Relaxed structures: P63/mmc V2AlC(0001) on P63/mmc GaS(0001)

13 cells of V2AlC(0001) on 9 of GaS(0001), with [2-750] along [11-20]; the film is strained by +3.4% and +3.4% in the plane and −2.1% along its normal. The learned potential PET-MAD placed the film on the substrate, for up to three pairs of terminations. DFT then relaxed up to 6 Å on each side of the interface, with the rest of the substrate held and the rest of the film rigid, and the same atoms of each slab alone.

The interface (26 Al, 26 C, 54 Ga, 54 S and 52 V atoms), relaxed in r2SCAN+rVV10:
212
Lattice="10.7352 0 0 -5.3676 9.2969 0 0 0 48" pbc="T T F"
S 0 2.069 7.434
S 3.579 2.069 7.434
S 7.157 2.069 7.434
S -1.789 5.168 7.434
S 1.789 5.168 7.434
S 5.368 5.168 7.434
S -3.578 8.267 7.434
S 0 8.267 7.434
S 3.578 8.267 7.434
Ga 1.789 1.036 8.514
Ga 5.368 1.036 8.514
Ga 8.946 1.036 8.514
Ga 0 4.135 8.514
Ga 3.578 4.135 8.514
Ga 7.157 4.135 8.514
Ga -1.789 7.234 8.514
Ga 1.789 7.234 8.514
Ga 5.368 7.234 8.514
Ga 1.791 1.032 10.96
Ga 5.369 1.032 10.96
Ga 8.948 1.032 10.96
Ga 0.002 4.131 10.96
Ga 3.58 4.131 10.96
Ga 7.159 4.131 10.96
Ga -1.787 7.23 10.96
Ga 1.791 7.23 10.96
Ga 5.369 7.23 10.96
S 0 2.066 12.036
S 3.578 2.066 12.036
S 7.157 2.066 12.036
S -1.789 5.165 12.036
S 1.789 5.165 12.036
S 5.368 5.165 12.036
S -3.578 8.264 12.036
S 0 8.264 12.036
S 3.578 8.264 12.036
S 1.789 1.033 15.188
S 5.368 1.033 15.188
S 8.946 1.033 15.188
S 0 4.132 15.188
S 3.578 4.132 15.188
S 7.157 4.132 15.188
S -1.789 7.231 15.188
S 1.789 7.231 15.188
S 5.368 7.231 15.188
Ga 0 2.066 16.261
Ga 3.578 2.066 16.261
Ga 7.157 2.066 16.261
Ga -1.789 5.165 16.261
Ga 1.789 5.165 16.261
Ga 5.368 5.165 16.261
Ga -3.578 8.264 16.261
Ga 0 8.264 16.261
Ga 3.578 8.264 16.261
Ga 0 2.066 18.698
Ga 3.578 2.066 18.698
Ga 7.157 2.066 18.698
Ga -1.789 5.165 18.698
Ga 1.789 5.165 18.698
Ga 5.368 5.165 18.698
Ga -3.578 8.264 18.698
Ga 0 8.264 18.698
Ga 3.578 8.264 18.698
S 1.789 1.033 19.772
S 5.368 1.033 19.772
S 8.946 1.033 19.772
S 0 4.132 19.772
S 3.578 4.132 19.772
S 7.157 4.132 19.772
S -1.789 7.231 19.772
S 1.789 7.231 19.772
S 5.368 7.231 19.772
S 0 2.066 22.923
S 3.578 2.066 22.923
S 7.157 2.066 22.923
S -1.789 5.165 22.923
S 1.789 5.165 22.923
S 5.368 5.165 22.923
S -3.578 8.264 22.923
S 0 8.264 22.923
S 3.578 8.264 22.923
Ga -1.785 7.229 23.944
Ga 1.712 1.039 23.976
Ga 8.935 1.001 24.049
Ga 5.396 1.063 24.015
Ga 3.565 4.118 24.002
Ga 7.176 4.121 23.992
Ga 1.78 7.23 24.011
Ga 5.357 7.232 23.954
Ga 0.025 4.145 24.053
Ga 2.07 0.756 26.34
Ga 4.554 0.849 26.279
Ga -1.725 7.128 26.343
Ga 5.353 7.229 26.393
Ga 9.222 1.499 26.455
Ga -0.209 3.659 26.48
Ga 7.208 4.024 26.454
Ga 1.837 7.18 26.523
Ga 3.599 4.119 26.568
S -1.725 5.156 27.525
S -3.543 8.027 27.496
S -0.051 8.295 27.544
S 5.475 5.185 27.581
S 3.63 8.214 27.729
S 7.37 2.09 27.834
S 1.736 5.048 27.874
S 4.003 2.346 28.133
S 0.883 1.735 28.173
V 2.608 1.395 29.825
V 0.545 3.485 29.796
V 3.395 4.225 29.822
V -1.545 5.622 29.843
V -3.596 7.843 29.85
V 2.217 9.265 29.848
V -0.272 0.653 29.875
V 5.519 2.1 29.86
V 8.355 2.765 29.879
V 6.254 4.977 29.866
V 1.354 6.343 29.873
V 4.214 7.146 29.856
V -0.676 8.498 29.85
C 7.936 4.461 30.842
C 5.885 6.635 30.85
C -1.948 7.323 30.833
C 0.964 8.048 30.849
C 1.359 0.179 30.903
C 4.288 0.875 30.872
C 7.157 1.593 30.926
C -0.701 2.323 30.875
C 2.182 3.04 30.872
C 5.059 3.759 30.875
C 0.105 5.18 30.861
C 3.004 5.907 30.871
C 3.828 8.764 30.908
V 5.914 0.41 31.972
V 8.809 1.128 31.982
V 0.953 1.851 31.974
V 3.841 2.558 31.968
V 6.727 3.284 31.97
V -1.109 3.994 31.953
V 1.758 4.7 31.959
V 4.641 5.423 31.963
V -3.184 6.138 31.956
V -0.305 6.863 31.96
V 2.578 7.568 31.973
V 5.481 8.267 31.977
V -2.351 9.004 31.954
Al -0.296 0.653 34.098
Al 2.594 1.369 34.098
Al 5.485 2.084 34.098
Al 8.375 2.799 34.098
Al 0.53 3.514 34.098
Al 3.42 4.229 34.098
Al 6.31 4.944 34.098
Al -1.535 5.66 34.098
Al 1.356 6.375 34.098
Al 4.246 7.09 34.098
Al -3.599 7.805 34.098
Al -0.709 8.52 34.098
Al 2.182 9.235 34.098
V 5.896 0.416 36.226
V 8.786 1.132 36.226
V 0.941 1.847 36.226
V 3.832 2.562 36.226
V 6.722 3.277 36.226
V -1.123 3.992 36.226
V 1.767 4.707 36.226
V 4.657 5.422 36.226
V -3.188 6.138 36.226
V -0.297 6.853 36.226
V 2.593 7.568 36.226
V 5.483 8.283 36.226
V -2.362 8.998 36.226
C 1.355 0.179 37.311
C 4.245 0.894 37.311
C 7.136 1.609 37.311
C -0.709 2.325 37.311
C 2.181 3.04 37.311
C 5.071 3.755 37.311
C 7.961 4.47 37.311
C 0.116 5.185 37.311
C 3.007 5.9 37.311
C 5.897 6.615 37.311
C -1.948 7.331 37.311
C 0.942 8.046 37.311
C 3.832 8.761 37.311
V -0.295 0.654 38.394
V 2.595 1.369 38.394
V 5.485 2.084 38.394
V 8.375 2.799 38.394
V 0.531 3.514 38.394
V 3.421 4.229 38.394
V 6.311 4.944 38.394
V -1.534 5.66 38.394
V 1.356 6.375 38.394
V 4.247 7.09 38.394
V -3.598 7.805 38.394
V -0.708 8.52 38.394
V 2.182 9.235 38.394
Al 5.904 0.418 40.566
Al 8.794 1.133 40.566
Al 0.949 1.849 40.566
Al 3.84 2.564 40.566
Al 6.73 3.279 40.566
Al -1.115 3.994 40.566
Al 1.775 4.709 40.566
Al 4.665 5.424 40.566
Al -3.18 6.14 40.566
Al -0.289 6.855 40.566
Al 2.601 7.57 40.566
Al 5.491 8.285 40.566
Al -2.354 9 40.566

The strained slab of P63/mmc V2AlC(0001) alone (26 Al, 26 C and 52 V atoms), relaxed in r2SCAN+rVV10:
104
Lattice="10.7352 0 0 -5.3676 9.2969 0 0 0 24" pbc="T T F"
V 10.274 0.608 6.653
V 2.429 1.323 6.653
V 5.319 2.038 6.653
V 8.209 2.753 6.653
V 0.364 3.469 6.653
V 3.255 4.184 6.653
V 6.145 4.899 6.653
V -1.7 5.614 6.653
V 1.19 6.329 6.653
V 4.08 7.044 6.653
V -3.764 7.759 6.653
V -0.874 8.475 6.653
V 2.016 9.19 6.653
C 1.193 0.131 7.639
C 4.083 0.846 7.639
C 6.973 1.561 7.639
C -0.872 2.277 7.639
C 2.019 2.992 7.639
C 4.909 3.707 7.639
C 7.799 4.422 7.639
C -0.046 5.137 7.639
C 2.844 5.852 7.639
C 5.735 6.567 7.639
C -2.11 7.283 7.639
C 0.78 7.998 7.639
C 3.67 8.713 7.639
V 5.738 0.369 8.747
V 8.628 1.084 8.747
V 0.783 1.799 8.747
V 3.673 2.514 8.747
V 6.564 3.229 8.747
V -1.281 3.944 8.747
V 1.609 4.66 8.747
V 4.499 5.375 8.747
V -3.346 6.09 8.747
V -0.456 6.805 8.747
V 2.435 7.52 8.747
V 5.325 8.235 8.747
V -2.52 8.95 8.747
Al 10.278 0.608 10.879
Al 2.433 1.323 10.879
Al 5.323 2.038 10.879
Al 8.213 2.753 10.879
Al 0.368 3.468 10.879
Al 3.259 4.183 10.879
Al 6.149 4.898 10.879
Al -1.696 5.614 10.879
Al 1.194 6.329 10.879
Al 4.084 7.044 10.879
Al -3.761 7.759 10.879
Al -0.87 8.474 10.879
Al 2.02 9.189 10.879
V 5.734 0.37 13.007
V 8.625 1.086 13.007
V 0.78 1.801 13.007
V 3.67 2.516 13.007
V 6.56 3.231 13.007
V -1.285 3.946 13.007
V 1.606 4.661 13.007
V 4.496 5.377 13.007
V -3.349 6.092 13.007
V -0.459 6.807 13.007
V 2.431 7.522 13.007
V 5.322 8.237 13.007
V -2.523 8.952 13.007
C 1.194 0.133 14.093
C 4.084 0.848 14.093
C 6.974 1.564 14.093
C -0.871 2.279 14.093
C 2.019 2.994 14.093
C 4.91 3.709 14.093
C 7.8 4.424 14.093
C -0.045 5.139 14.093
C 2.845 5.854 14.093
C 5.735 6.57 14.093
C -2.11 7.285 14.093
C 0.781 8 14.093
C 3.671 8.715 14.093
V 10.278 0.608 15.176
V 2.434 1.323 15.176
V 5.324 2.038 15.176
V 8.214 2.753 15.176
V 0.369 3.468 15.176
V 3.259 4.183 15.176
V 6.15 4.899 15.176
V -1.695 5.614 15.176
V 1.195 6.329 15.176
V 4.085 7.044 15.176
V -3.76 7.759 15.176
V -0.87 8.474 15.176
V 2.021 9.19 15.176
Al 5.743 0.372 17.348
Al 8.633 1.088 17.348
Al 0.788 1.803 17.348
Al 3.678 2.518 17.348
Al 6.568 3.233 17.348
Al -1.277 3.948 17.348
Al 1.614 4.663 17.348
Al 4.504 5.378 17.348
Al -3.341 6.094 17.348
Al -0.451 6.809 17.348
Al 2.439 7.524 17.348
Al 5.33 8.239 17.348
Al -2.515 8.954 17.348
